Relaxed structures from a DFT study of these cases:
- bis(ethylbenzene)molybdenum adsorbed on a full inhibitor layer of butanethiol (bound by BuSH → C4H9* + S* + ½ H2; 2.7 per nm²) on bare W(110)
- the reaction Mo(PhEt)2 → C16H19Mo* + H* (by C-H scission; Mo(PhEt)2 = bis(ethylbenzene)molybdenum) at a full inhibitor layer of butanethiol (bound by BuSH → C4H9* + S* + ½ H2; 2.7 per nm²) on bare W(110)
- the reaction [S]* + Mo(PhEt)2 → [S]Mo(PhEt)* + PhEt (Mo(PhEt)2 = bis(ethylbenzene)molybdenum) at a full inhibitor layer of butanethiol (bound by BuSH → C4H9* + S* + ½ H2; 2.7 per nm²) on bare W(110)
- bis(ethylbenzene)molybdenum adsorbed on a full inhibitor layer of butanethiol (bound by BuSH → C4H9* + S* + ½ H2; 2.7 per nm²), less one molecule per cell, on bare W(110)
- the reaction Mo(PhEt)2 → C16H19Mo* + H* (by C-H scission; Mo(PhEt)2 = bis(ethylbenzene)molybdenum) at a full inhibitor layer of butanethiol (bound by BuSH → C4H9* + S* + ½ H2; 2.7 per nm²), less one molecule per cell, on bare W(110)

They can include metastable forms and reference structures, such as a clean host or a free molecule. Learned potentials proposed many of the starting structures, and made any amorphous part.

A slab (C32H56MoS4W84), relaxed in r2SCAN+rVV10 with the first 42 atoms held:
177
Lattice="12.9382 0 0 -5.9863 11.47 0 0 0 30" pbc="T T F"
W 3.862 0.273 6
W 11.586 0.819 6
W 6.373 1.365 6
W 1.159 1.912 6
W 8.883 2.458 6
W 3.669 3.004 6
W -1.545 3.55 6
W 6.179 4.096 6
W 0.965 4.643 6
W 8.69 5.189 6
W 3.476 5.735 6
W -1.738 6.281 6
W 5.986 6.827 6
W 0.772 7.374 6
W 8.497 7.92 6
W 3.283 8.466 6
W -1.931 9.012 6
W 5.793 9.558 6
W 0.579 10.104 6
W -4.635 10.651 6
W 3.09 11.197 6
W 0 0 8.235
W 7.724 0.546 8.235
W 2.51 1.092 8.235
W 10.235 1.639 8.235
W 5.021 2.185 8.235
W -0.193 2.731 8.235
W 7.531 3.277 8.235
W 2.317 3.823 8.235
W 10.042 4.37 8.235
W 4.828 4.916 8.235
W -0.386 5.462 8.235
W 7.338 6.008 8.235
W 2.124 6.554 8.235
W -3.09 7.101 8.235
W 4.635 7.647 8.235
W -0.579 8.193 8.235
W 7.145 8.739 8.235
W 1.931 9.285 8.235
W -3.283 9.832 8.235
W 4.441 10.378 8.235
W -0.772 10.924 8.235
W -1.537 3.537 10.413
W 0.577 10.113 10.447
W 3.87 0.267 10.471
W 11.589 0.819 10.472
W 6.368 1.363 10.469
W 1.163 1.906 10.478
W 8.883 2.451 10.477
W 3.671 2.985 10.495
W 6.186 4.108 10.492
W 0.976 4.635 10.46
W 8.703 5.195 10.465
W 3.473 5.752 10.494
W -1.743 6.284 10.49
W 5.968 6.834 10.465
W 0.768 7.369 10.48
W 8.483 7.917 10.48
W 3.268 8.472 10.461
W -1.943 9.005 10.489
W 5.783 9.557 10.476
W -4.627 10.66 10.494
W 3.091 11.202 10.475
W 7.788 0.514 12.649
W -0.196 2.738 12.623
W 7.546 3.236 12.632
W 10.049 4.321 12.596
W 4.78 4.877 12.649
W -0.435 5.446 12.633
W 7.14 8.746 12.632
W 1.917 9.245 12.61
W 4.458 10.404 12.643
W -0.777 10.927 12.622
W 2.578 1.09 12.697
W 10.274 1.629 12.697
W 5.083 2.202 12.724
W 2.345 3.872 12.65
W 7.332 6.058 12.697
W 2.083 6.559 12.702
W -3.116 7.103 12.71
W 4.626 7.7 12.728
W -0.592 8.265 12.652
W -3.338 9.795 12.732
W -5.95 11.445 12.67
C 9.48 0.384 14.407
C 4.383 0.888 14.399
S 1.396 2.466 14.411
S 8.511 4.68 14.39
S 5.644 6.249 14.438
S -1.392 6.82 14.414
C 2.712 7.889 14.426
C -5.05 9.946 14.415
H 10.54 2.369 14.534
H 1.494 5.981 14.516
H 5.533 2.802 14.641
H 2.262 8.91 14.648
H 8.383 0.231 14.659
H 3.316 0.737 14.693
H -2.79 9.872 14.693
H -5.65 10.865 14.702
H -1.123 11.37 14.682
H 3.753 7.989 14.801
H 7.24 9.101 14.773
H 3.977 10.894 14.751
C 10.005 1.572 15.195
C 1.949 6.824 15.192
C 4.961 2.002 15.257
C -3.782 9.939 15.271
H 9.159 2.159 15.564
H 1.024 7.262 15.58
H 4.147 2.58 15.704
H 6.771 1.001 15.773
H 3.436 5.402 15.777
H -3.754 7.849 15.753
H -3.692 10.904 15.779
H 11.863 0.758 15.877
H -1.001 3.267 16.176
C 11.015 1.31 16.297
C 5.966 1.528 16.299
C 2.685 6.031 16.263
C -3.705 8.804 16.287
H 6.137 9.656 16.33
H 1.168 4.492 16.407
H 6.988 3.428 16.509
H -1.548 8.902 16.47
H 3.789 8.904 16.598
H 5.471 0.784 16.935
C 11.492 2.61 16.929
H 3.226 6.72 16.919
H -4.586 8.852 16.936
H 10.553 0.662 17.048
C 6.525 2.664 17.14
C 1.718 5.17 17.064
H 7.497 6.487 17.134
C -2.431 8.89 17.115
H 1.532 10.168 17.14
H 5.187 5.62 17.249
C 5.669 9.716 17.303
H 10.659 3.149 17.389
C 4.329 9.288 17.455
H 0.985 5.784 17.595
H -0.694 2.423 17.698
H 5.737 3.148 17.722
H -2.42 9.8 17.723
H 7.282 2.304 17.84
H 2.246 4.558 17.798
H -2.333 8.033 17.785
C 6.973 6.491 18.084
C 5.652 5.998 18.15
C 1.32 10.043 18.206
H 2.056 8.021 18.306
H 0.267 9.771 18.305
H 7.399 10.577 18.303
C 6.374 10.242 18.414
C 3.677 9.352 18.712
H 1.473 11.011 18.689
C 2.226 8.972 18.819
Mo 5.638 8.152 18.933
C 7.583 7.018 19.249
H 8.588 7.42 19.202
H 3.915 5.669 19.412
C 4.937 6.03 19.373
C 5.742 10.298 19.679
C 4.403 9.847 19.826
H 1.969 8.815 19.87
C 6.872 7.029 20.477
H 6.283 10.675 20.538
C 5.54 6.545 20.554
H 3.927 9.878 20.8
H 7.34 7.436 21.367
H 3.734 6.654 21.674
C 4.803 6.524 21.863
H 4.707 4.362 22.045
H 5.124 7.375 22.469
C 5.04 5.221 22.63
H 6.102 5.085 22.843
H 4.499 5.22 23.577

A slab (C32H56MoS4W84), relaxed in r2SCAN+rVV10 with the first 42 atoms held:
177
Lattice="12.9382 0 0 -5.9863 11.47 0 0 0 30" pbc="T T F"
W 3.862 0.273 6
W 11.586 0.819 6
W 6.373 1.365 6
W 1.159 1.912 6
W 8.883 2.458 6
W 3.669 3.004 6
W -1.545 3.55 6
W 6.179 4.096 6
W 0.965 4.643 6
W 8.69 5.189 6
W 3.476 5.735 6
W -1.738 6.281 6
W 5.986 6.827 6
W 0.772 7.374 6
W 8.497 7.92 6
W 3.283 8.466 6
W -1.931 9.012 6
W 5.793 9.558 6
W 0.579 10.104 6
W -4.635 10.651 6
W 3.09 11.197 6
W 0 0 8.235
W 7.724 0.546 8.235
W 2.51 1.092 8.235
W 10.235 1.639 8.235
W 5.021 2.185 8.235
W -0.193 2.731 8.235
W 7.531 3.277 8.235
W 2.317 3.823 8.235
W 10.042 4.37 8.235
W 4.828 4.916 8.235
W -0.386 5.462 8.235
W 7.338 6.008 8.235
W 2.124 6.554 8.235
W -3.09 7.101 8.235
W 4.635 7.647 8.235
W -0.579 8.193 8.235
W 7.145 8.739 8.235
W 1.931 9.285 8.235
W -3.283 9.832 8.235
W 4.441 10.378 8.235
W -0.772 10.924 8.235
W -1.538 3.537 10.412
W 0.577 10.113 10.447
W 3.871 0.266 10.47
W 11.589 0.819 10.473
W 6.368 1.363 10.469
W 1.163 1.906 10.477
W 8.883 2.451 10.477
W 3.671 2.985 10.495
W 6.185 4.108 10.493
W 0.976 4.635 10.46
W 8.702 5.195 10.465
W 3.473 5.751 10.494
W -1.743 6.284 10.489
W 5.968 6.834 10.465
W 0.768 7.369 10.48
W 8.483 7.917 10.48
W 3.269 8.472 10.462
W -1.942 9.005 10.489
W 5.783 9.558 10.477
W -4.627 10.66 10.494
W 3.092 11.202 10.475
W 7.789 0.512 12.649
W -0.197 2.739 12.621
W 7.545 3.238 12.631
W 10.049 4.321 12.595
W 4.778 4.876 12.65
W -0.436 5.446 12.632
W 7.14 8.745 12.63
W 1.919 9.245 12.61
W 4.46 10.404 12.645
W -0.775 10.927 12.622
W 2.581 1.088 12.694
W 10.273 1.629 12.697
W 5.083 2.202 12.724
W 2.343 3.869 12.651
W 7.328 6.059 12.7
W 2.084 6.56 12.703
W -3.117 7.102 12.709
W 4.628 7.699 12.731
W -0.591 8.264 12.651
W -3.335 9.795 12.731
W -5.948 11.446 12.673
C 9.475 0.386 14.406
C 4.386 0.89 14.402
S 1.391 2.45 14.408
S 8.512 4.684 14.389
S 5.637 6.24 14.446
S -1.392 6.819 14.412
C 2.711 7.891 14.433
C -5.041 9.942 14.412
H 10.535 2.371 14.533
H 1.484 5.984 14.503
H 5.531 2.81 14.634
H 8.377 0.233 14.656
H 3.32 0.735 14.695
H 2.262 8.912 14.651
H -2.78 9.87 14.686
H -5.645 10.854 14.71
H -1.115 11.375 14.687
H 3.749 7.986 14.815
H 7.255 9.089 14.762
H 3.971 10.897 14.754
C 9.997 1.576 15.193
C 1.936 6.827 15.186
C 4.957 2.012 15.253
C -3.773 9.928 15.266
H 9.15 2.164 15.558
H 1.006 7.266 15.562
H 4.14 2.592 15.691
H -3.726 7.833 15.731
H 6.768 1.023 15.795
H 3.43 5.42 15.801
H -3.683 10.889 15.783
H 11.85 0.759 15.884
H -1.01 3.268 16.177
H 6.016 9.5 16.207
C 11.002 1.314 16.299
C 5.958 1.556 16.306
H 1.114 4.488 16.283
C 2.642 6.019 16.265
C -3.69 8.784 16.272
H 6.99 3.454 16.486
H -1.536 8.927 16.467
H 3.7 8.801 16.717
C 11.48 2.615 16.93
H -4.576 8.816 16.915
H 10.536 0.669 17.05
H 5.463 0.822 16.954
C 1.65 5.122 16.993
H 3.135 6.703 16.964
C 6.509 2.71 17.128
C -2.421 8.88 17.108
H 7.251 6.359 17.188
C 5.62 9.674 17.199
H 1.485 10.194 17.31
H 10.647 3.156 17.386
H 0.907 5.711 17.539
C 4.295 9.276 17.487
H -0.709 2.428 17.702
H 5.712 3.215 17.68
H 2.151 4.461 17.705
H 4.943 5.619 17.711
H -2.433 9.776 17.736
H -2.303 8.01 17.758
H 7.248 2.365 17.855
H -5.52 10.614 17.986
C 6.858 6.498 18.19
C 6.402 10.301 18.2
C 1.342 10.137 18.393
C 5.54 6.079 18.49
H 2.089 8.124 18.58
H 0.299 9.87 18.577
C 3.73 9.472 18.773
H 1.519 11.133 18.804
H 8.641 7.468 18.962
Mo 5.695 8.296 18.992
C 2.293 9.109 19.013
C 7.641 7.123 19.191
H 2.944 5.977 19.258
C 5.851 10.514 19.488
H 3.96 3.704 19.587
C 4.985 6.272 19.785
C 4.526 10.094 19.772
C 3.604 5.781 20.107
H 2.112 9.024 20.088
H 6.448 10.98 20.262
C 3.586 4.287 20.431
C 7.107 7.316 20.49
H 2.573 3.946 20.654
C 5.789 6.888 20.781
H 4.114 10.246 20.764
H 3.208 6.353 20.951
H 4.22 4.066 21.292
H 7.702 7.8 21.255
H 5.376 7.049 21.771

A slab (C16H36S4W84), relaxed in r2SCAN+rVV10 with the first 42 atoms held:
140
Lattice="12.9382 0 0 -5.9863 11.47 0 0 0 25" pbc="T T F"
W 3.862 0.273 6
W 11.586 0.819 6
W 6.373 1.365 6
W 1.159 1.912 6
W 8.883 2.458 6
W 3.669 3.004 6
W -1.545 3.55 6
W 6.179 4.096 6
W 0.965 4.643 6
W 8.69 5.189 6
W 3.476 5.735 6
W -1.738 6.281 6
W 5.986 6.827 6
W 0.772 7.374 6
W 8.497 7.92 6
W 3.283 8.466 6
W -1.931 9.012 6
W 5.793 9.558 6
W 0.579 10.104 6
W -4.635 10.651 6
W 3.09 11.197 6
W 0 0 8.235
W 7.724 0.546 8.235
W 2.51 1.092 8.235
W 10.235 1.639 8.235
W 5.021 2.185 8.235
W -0.193 2.731 8.235
W 7.531 3.277 8.235
W 2.317 3.823 8.235
W 10.042 4.37 8.235
W 4.828 4.916 8.235
W -0.386 5.462 8.235
W 7.338 6.008 8.235
W 2.124 6.554 8.235
W -3.09 7.101 8.235
W 4.635 7.647 8.235
W -0.579 8.193 8.235
W 7.145 8.739 8.235
W 1.931 9.285 8.235
W -3.283 9.832 8.235
W 4.441 10.378 8.235
W -0.772 10.924 8.235
W -1.536 3.539 10.416
W 0.574 10.111 10.448
W 3.87 0.266 10.472
W 11.587 0.822 10.471
W 6.368 1.362 10.467
W 1.162 1.906 10.478
W 8.884 2.452 10.479
W 3.67 2.984 10.492
W 6.186 4.107 10.491
W 0.977 4.636 10.46
W 8.704 5.194 10.469
W 3.474 5.754 10.495
W -1.741 6.283 10.493
W 5.972 6.833 10.46
W 0.77 7.368 10.483
W 8.483 7.917 10.481
W 3.268 8.473 10.461
W -1.944 9.004 10.492
W 5.784 9.556 10.473
W -4.627 10.659 10.495
W 3.089 11.203 10.471
W 7.788 0.516 12.644
W -0.195 2.738 12.626
W 7.547 3.235 12.633
W 2.344 3.872 12.644
W 10.056 4.316 12.603
W 4.778 4.872 12.642
W -0.42 5.454 12.641
W 7.137 8.753 12.636
W 1.907 9.241 12.607
W 4.458 10.415 12.63
W -0.781 10.923 12.621
W 2.574 1.087 12.699
W 10.277 1.627 12.698
W 5.082 2.2 12.723
W 7.321 6.061 12.7
W 2.1 6.555 12.703
W -3.123 7.105 12.709
W 4.628 7.704 12.728
W -0.593 8.26 12.66
W -3.34 9.793 12.734
W -5.95 11.447 12.669
C 9.475 0.352 14.388
C 4.377 0.887 14.395
S 1.402 2.485 14.413
S 8.511 4.68 14.384
S 5.62 6.229 14.441
S -1.41 6.814 14.41
C 2.814 7.919 14.391
C -5.092 9.957 14.432
H 8.377 0.213 14.648
H 10.591 2.29 14.6
H 5.53 2.807 14.615
H 1.649 6.015 14.646
H 3.31 0.734 14.69
H 3.858 8.153 14.723
H 2.265 8.88 14.655
H -2.833 9.84 14.717
H 3.955 10.841 14.706
H -5.667 10.896 14.702
H -1.126 11.372 14.685
H 7.171 9.148 14.812
C 10.038 1.489 15.226
C 4.948 2.013 15.238
C 2.277 6.779 15.242
C -3.824 9.938 15.288
H 9.214 2.079 15.639
H 3.114 6.177 15.603
H 4.132 2.601 15.667
H 11.869 0.564 15.829
H 6.752 1.021 15.799
H -3.877 7.852 15.793
H -3.714 10.904 15.79
H 0.571 7.837 15.995
C 11.044 1.108 16.301
C 5.945 1.569 16.299
H -0.885 3.019 16.33
C -3.79 8.81 16.315
H 7.013 3.448 16.449
C 1.374 7.208 16.391
H 0.205 5.39 16.469
H -1.635 8.799 16.521
H 10.562 0.414 16.999
H 5.441 0.852 16.958
C 11.57 2.335 17.032
H 8.264 8.907 16.954
C 6.503 2.734 17.101
C 0.797 6.016 17.14
H 1.97 7.835 17.065
C -2.523 8.852 17.156
H 10.757 2.876 17.522
H 5.704 3.271 17.619
H 1.592 5.396 17.563
H -2.468 9.775 17.739
H -0.634 2.063 17.792
H 7.218 2.391 17.852
H -2.483 8.011 17.85
H 0.148 6.338 17.956

A slab (C32H56MoS4W84), relaxed in r2SCAN+rVV10 with the first 42 atoms held:
177
Lattice="12.9382 0 0 -5.9863 11.47 0 0 0 30" pbc="T T F"
W 3.862 0.273 6
W 11.586 0.819 6
W 6.373 1.365 6
W 1.159 1.912 6
W 8.883 2.458 6
W 3.669 3.004 6
W -1.545 3.55 6
W 6.179 4.096 6
W 0.965 4.643 6
W 8.69 5.189 6
W 3.476 5.735 6
W -1.738 6.281 6
W 5.986 6.827 6
W 0.772 7.374 6
W 8.497 7.92 6
W 3.283 8.466 6
W -1.931 9.012 6
W 5.793 9.558 6
W 0.579 10.104 6
W -4.635 10.651 6
W 3.09 11.197 6
W 0 0 8.235
W 7.724 0.546 8.235
W 2.51 1.092 8.235
W 10.235 1.639 8.235
W 5.021 2.185 8.235
W -0.193 2.731 8.235
W 7.531 3.277 8.235
W 2.317 3.823 8.235
W 10.042 4.37 8.235
W 4.828 4.916 8.235
W -0.386 5.462 8.235
W 7.338 6.008 8.235
W 2.124 6.554 8.235
W -3.09 7.101 8.235
W 4.635 7.647 8.235
W -0.579 8.193 8.235
W 7.145 8.739 8.235
W 1.931 9.285 8.235
W -3.283 9.832 8.235
W 4.441 10.378 8.235
W -0.772 10.924 8.235
W -1.525 3.534 10.415
W 8.706 5.18 10.442
W 3.256 8.477 10.437
W 0.572 10.114 10.437
W 3.881 0.275 10.473
W 11.592 0.818 10.468
W 6.363 1.365 10.477
W 1.178 1.905 10.479
W 8.887 2.452 10.473
W 3.695 3.025 10.519
W 6.171 4.102 10.517
W 0.977 4.636 10.466
W 3.464 5.762 10.492
W -1.742 6.281 10.479
W 5.958 6.826 10.473
W 0.765 7.37 10.479
W 8.471 7.918 10.492
W -1.952 9.009 10.485
W 5.792 9.55 10.479
W -4.637 10.645 10.491
W 3.089 11.201 10.461
W 7.804 0.514 12.621
W 2.54 1.109 12.622
W -0.213 2.747 12.632
W 7.556 3.216 12.628
W 2.332 3.865 12.637
W 10.068 4.314 12.605
W -0.429 5.44 12.636
W -0.589 8.263 12.634
W 1.908 9.248 12.6
W 4.441 10.411 12.622
W -0.778 10.935 12.627
W 10.285 1.624 12.694
W 7.403 5.984 12.655
W 2.086 6.593 12.725
W -3.102 7.105 12.677
W 4.574 7.733 12.665
W 7.111 8.691 12.683
W -3.351 9.829 12.746
W -5.963 11.434 12.665
W 5.065 2.156 12.836
W 4.877 4.86 12.815
H 3.157 5.198 13.708
C 9.493 0.342 14.387
S 1.429 2.362 14.39
S 8.521 4.626 14.402
S -1.424 6.842 14.388
S 6.046 6.952 14.393
C -5.046 10.044 14.435
C 2.677 7.94 14.485
H 10.628 2.267 14.603
H 2.188 8.956 14.647
H -0.998 10.955 14.601
H 8.407 0.207 14.654
C 5.013 0.628 14.693
H -2.798 9.82 14.712
H 3.974 10.823 14.69
H -5.596 10.998 14.691
H 5.056 2.735 14.837
C 5.147 3.853 14.778
H 1.313 6.216 14.773
H 3.702 8.111 14.855
H 7.216 9.268 14.851
H 4.014 0.782 15.121
H 6.191 4.019 15.05
C 10.081 1.463 15.23
C -3.773 10.01 15.284
H 6.931 1.414 15.392
C 1.977 6.91 15.369
H 9.27 2.052 15.67
H -3.601 10.992 15.733
H 11.933 0.543 15.765
C 6.059 0.883 15.797
H 3.243 4.149 15.825
H 2.725 6.251 15.8
H 0.956 10.398 15.759
H -3.994 7.955 15.852
C 4.306 4.36 15.968
H 4.439 5.446 15.994
H 0.344 8.135 16.046
C 11.111 1.058 16.273
H -0.843 2.984 16.346
C -3.826 8.918 16.349
H 5.63 1.555 16.544
C 1.093 7.468 16.479
C 0.527 11.08 16.503
H -0.306 5.825 16.647
H -1.695 8.66 16.607
H 5.72 8.997 16.85
H -0.349 10.562 16.908
H 10.658 0.333 16.959
C 11.641 2.265 17.034
H -4.704 9.113 16.972
H 6.767 4.61 17.136
H 1.72 8.085 17.135
H 8.394 0.402 17.237
C -2.58 8.86 17.214
C 4.761 3.796 17.287
C 0.423 6.349 17.266
H 3.959 7.36 17.307
H 6.474 7.533 17.47
H 10.834 2.775 17.568
H 1.157 5.61 17.6
C 1.527 11.348 17.617
C 6.096 3.997 17.729
C 5.81 8.359 17.733
H -2.423 9.804 17.744
H -0.538 1.975 17.763
H 2.867 2.857 17.754
H -2.657 8.064 17.957
C 3.891 3.002 18.081
H -0.099 6.735 18.145
H 1.866 10.419 18.085
C 4.442 7.856 18.155
H 7.071 0.506 18.394
H 3.803 8.714 18.401
H 6.283 8.948 18.522
C 6.566 3.384 18.917
H 2.316 6.482 19.095
H 7.588 3.54 19.24
C 4.352 2.388 19.272
C 4.422 6.911 19.331
Mo 4.752 4.626 19.46
C 5.693 2.576 19.688
C 3.197 6.292 19.694
H 3.678 1.785 19.868
H 6.525 7.078 19.855
C 5.57 6.645 20.124
H 6.044 2.12 20.606
C 3.11 5.433 20.816
H 2.167 4.959 21.063
C 5.489 5.797 21.258
C 4.261 5.186 21.604
H 6.38 5.59 21.839
H 4.208 4.514 22.452

A slab (C32H56MoS4W84), relaxed in r2SCAN+rVV10 with the first 42 atoms held:
177
Lattice="12.9382 0 0 -5.9863 11.47 0 0 0 30" pbc="T T F"
W 3.862 0.273 6
W 11.586 0.819 6
W 6.373 1.365 6
W 1.159 1.912 6
W 8.883 2.458 6
W 3.669 3.004 6
W -1.545 3.55 6
W 6.179 4.096 6
W 0.965 4.643 6
W 8.69 5.189 6
W 3.476 5.735 6
W -1.738 6.281 6
W 5.986 6.827 6
W 0.772 7.374 6
W 8.497 7.92 6
W 3.283 8.466 6
W -1.931 9.012 6
W 5.793 9.558 6
W 0.579 10.104 6
W -4.635 10.651 6
W 3.09 11.197 6
W 0 0 8.235
W 7.724 0.546 8.235
W 2.51 1.092 8.235
W 10.235 1.639 8.235
W 5.021 2.185 8.235
W -0.193 2.731 8.235
W 7.531 3.277 8.235
W 2.317 3.823 8.235
W 10.042 4.37 8.235
W 4.828 4.916 8.235
W -0.386 5.462 8.235
W 7.338 6.008 8.235
W 2.124 6.554 8.235
W -3.09 7.101 8.235
W 4.635 7.647 8.235
W -0.579 8.193 8.235
W 7.145 8.739 8.235
W 1.931 9.285 8.235
W -3.283 9.832 8.235
W 4.441 10.378 8.235
W -0.772 10.924 8.235
W -1.53 3.534 10.417
W 3.257 8.477 10.436
W 0.571 10.113 10.437
W 3.887 0.284 10.46
W 11.591 0.817 10.474
W 6.362 1.366 10.474
W 1.173 1.899 10.482
W 8.884 2.455 10.474
W 3.694 3.023 10.522
W 6.17 4.108 10.521
W 0.979 4.632 10.463
W 8.706 5.183 10.451
W 3.464 5.762 10.494
W -1.739 6.277 10.479
W 5.966 6.836 10.486
W 0.766 7.368 10.478
W 8.469 7.905 10.467
W -1.948 9.006 10.478
W 5.791 9.55 10.487
W -4.643 10.64 10.492
W 3.087 11.204 10.462
W 7.784 0.516 12.62
W 2.541 1.084 12.627
W -0.23 2.746 12.633
W 7.548 3.226 12.624
W 2.324 3.852 12.638
W 10.057 4.327 12.61
W -0.417 5.429 12.634
W -0.584 8.252 12.638
W 1.904 9.245 12.601
W -3.3 9.828 12.609
W 4.416 10.423 12.612
W -0.774 10.941 12.647
W 10.27 1.63 12.704
W 7.391 6.023 12.666
W 2.097 6.588 12.715
W -3.116 7.134 12.673
W 4.572 7.738 12.672
W -5.953 11.411 12.693
W 5.051 2.156 12.831
W 4.869 4.858 12.82
W 7.118 8.76 12.776
H 3.146 5.184 13.713
C 9.474 0.357 14.404
S 1.393 2.321 14.378
S 8.5 4.628 14.398
S -1.434 6.798 14.375
S 6.024 6.948 14.413
C 2.683 7.942 14.475
H 10.583 2.302 14.588
H 2.194 8.96 14.634
H -1.122 10.911 14.609
H 8.384 0.212 14.657
C 4.932 0.585 14.703
C 7.369 10.019 14.667
H 3.962 10.851 14.721
H 7.082 11.122 14.694
H 5.107 2.697 14.817
C 5.143 3.821 14.766
H 1.345 6.206 14.819
H 3.708 8.125 14.842
H -3.337 9.957 14.774
H 3.929 0.763 15.111
H 6.176 4.026 15.052
C 10.025 1.509 15.226
H 6.562 9.616 15.296
H 6.856 1.337 15.409
C 1.99 6.93 15.391
C -4.248 9.927 15.436
H 9.193 2.102 15.619
H 8.741 7.792 15.65
C 5.97 0.828 15.814
H 3.21 4.047 15.783
H 0.829 10.331 15.792
H 11.871 0.636 15.874
C 4.265 4.28 15.947
H 2.749 6.301 15.854
H 4.367 5.368 15.988
H 0.327 8.151 15.999
H -4.101 10.819 16.063
C 11.031 1.177 16.317
H -0.931 3.107 16.294
C -4.132 8.677 16.293
H -1.976 8.695 16.449
C 1.093 7.528 16.468
C 0.413 11.025 16.531
H 5.551 1.514 16.554
H -0.286 5.881 16.725
H -0.472 10.528 16.946
H 10.56 0.496 17.036
C 11.53 2.436 17.013
H 7.936 8.64 16.958
H 1.701 8.199 17.088
C -2.848 8.645 17.107
H 8.314 0.287 17.236
H 6.691 4.606 17.154
C 4.713 3.72 17.271
C 0.441 6.443 17.315
H 5.293 7.4 17.292
H 10.704 2.978 17.48
C 1.424 11.29 17.637
H 2.839 2.732 17.716
C 6.031 3.973 17.739
H 1.183 5.729 17.683
H -2.766 7.724 17.687
H 5.866 9.787 17.74
H -0.676 2.199 17.787
H -2.797 9.491 17.799
C 3.851 2.914 18.061
H 1.72 10.369 18.144
H -0.082 6.87 18.175
H 2.994 6.886 18.23
C 5.588 7.707 18.301
H 6.998 0.499 18.387
H 6.661 7.509 18.379
H 4.25 9.418 18.351
C 5.314 9.201 18.478
C 6.495 3.393 18.948
C 3.495 6.545 19.127
C 4.303 2.345 19.281
H 7.504 3.59 19.289
C 4.864 6.867 19.313
Mo 4.63 4.598 19.405
H 5.607 9.541 19.474
C 5.632 2.573 19.716
H 3.636 1.731 19.873
H 1.75 5.51 19.91
C 2.789 5.764 20.081
C 5.52 6.384 20.478
H 5.979 2.145 20.648
H 6.575 6.594 20.617
C 3.454 5.296 21.239
C 4.823 5.598 21.434
H 2.926 4.679 21.955
H 5.344 5.219 22.305

A slab (C16H36S4W84), relaxed in r2SCAN+rVV10 with the first 42 atoms held:
140
Lattice="12.9382 0 0 -5.9863 11.47 0 0 0 25" pbc="T T F"
W 3.862 0.273 6
W 11.586 0.819 6
W 6.373 1.365 6
W 1.159 1.912 6
W 8.883 2.458 6
W 3.669 3.004 6
W -1.545 3.55 6
W 6.179 4.096 6
W 0.965 4.643 6
W 8.69 5.189 6
W 3.476 5.735 6
W -1.738 6.281 6
W 5.986 6.827 6
W 0.772 7.374 6
W 8.497 7.92 6
W 3.283 8.466 6
W -1.931 9.012 6
W 5.793 9.558 6
W 0.579 10.104 6
W -4.635 10.651 6
W 3.09 11.197 6
W 0 0 8.235
W 7.724 0.546 8.235
W 2.51 1.092 8.235
W 10.235 1.639 8.235
W 5.021 2.185 8.235
W -0.193 2.731 8.235
W 7.531 3.277 8.235
W 2.317 3.823 8.235
W 10.042 4.37 8.235
W 4.828 4.916 8.235
W -0.386 5.462 8.235
W 7.338 6.008 8.235
W 2.124 6.554 8.235
W -3.09 7.101 8.235
W 4.635 7.647 8.235
W -0.579 8.193 8.235
W 7.145 8.739 8.235
W 1.931 9.285 8.235
W -3.283 9.832 8.235
W 4.441 10.378 8.235
W -0.772 10.924 8.235
W -1.536 3.539 10.416
W 0.574 10.111 10.448
W 3.87 0.266 10.473
W 11.587 0.821 10.471
W 6.368 1.362 10.468
W 1.163 1.906 10.478
W 8.884 2.453 10.479
W 3.67 2.984 10.492
W 6.186 4.107 10.492
W 0.977 4.636 10.46
W 8.704 5.195 10.468
W 3.474 5.754 10.494
W -1.741 6.283 10.494
W 5.972 6.832 10.46
W 0.77 7.368 10.482
W 8.483 7.916 10.482
W 3.268 8.473 10.461
W -1.945 9.003 10.493
W 5.784 9.556 10.473
W -4.627 10.659 10.495
W 3.089 11.203 10.471
W 7.788 0.516 12.644
W -0.194 2.737 12.625
W 7.548 3.237 12.633
W 2.344 3.873 12.645
W 10.057 4.315 12.601
W 4.777 4.872 12.643
W -0.42 5.454 12.642
W 7.138 8.752 12.636
W 1.909 9.241 12.607
W 4.459 10.415 12.63
W -0.781 10.923 12.621
W 2.574 1.087 12.699
W 10.277 1.627 12.699
W 5.083 2.201 12.723
W 7.319 6.061 12.699
W 2.1 6.555 12.703
W -3.123 7.103 12.711
W 4.628 7.704 12.729
W -0.592 8.261 12.66
W -3.34 9.793 12.735
W -5.95 11.446 12.669
C 9.476 0.352 14.389
C 4.378 0.886 14.395
S 1.403 2.486 14.413
S 8.516 4.687 14.384
S 5.62 6.228 14.441
S -1.406 6.817 14.411
C 2.814 7.919 14.391
C -5.092 9.956 14.431
H 8.379 0.212 14.649
H 10.589 2.292 14.598
H 5.525 2.81 14.614
H 1.648 6.017 14.648
H 3.31 0.734 14.691
H 3.859 8.152 14.723
H 2.267 8.881 14.653
H -2.832 9.84 14.715
H 3.957 10.842 14.707
H -5.668 10.894 14.702
H -1.126 11.371 14.685
H 7.172 9.146 14.813
C 10.038 1.491 15.226
C 4.949 2.013 15.238
C 2.278 6.78 15.244
C -3.824 9.938 15.286
H 9.213 2.079 15.639
H 3.114 6.178 15.605
H 4.133 2.598 15.67
H 11.874 0.574 15.827
H 6.758 1.027 15.788
H -3.875 7.852 15.792
H -3.715 10.904 15.788
H 0.574 7.842 15.996
C 11.046 1.114 16.3
C 5.951 1.569 16.294
H -0.892 3.03 16.326
C -3.787 8.81 16.313
H 7.007 3.455 16.443
C 1.376 7.214 16.393
H 0.204 5.398 16.479
H -1.632 8.799 16.513
H 10.568 0.419 16.999
H 5.453 0.849 16.953
C 11.568 2.344 17.029
H 8.269 8.907 16.955
C 6.508 2.735 17.096
C 0.799 6.025 17.146
H 1.974 7.842 17.064
C -2.518 8.853 17.151
H 10.753 2.882 17.519
H 5.71 3.264 17.623
H 1.593 5.405 17.57
H -2.461 9.776 17.733
H -0.634 2.077 17.788
H 7.231 2.394 17.84
H -2.475 8.012 17.845
H 0.152 6.351 17.963
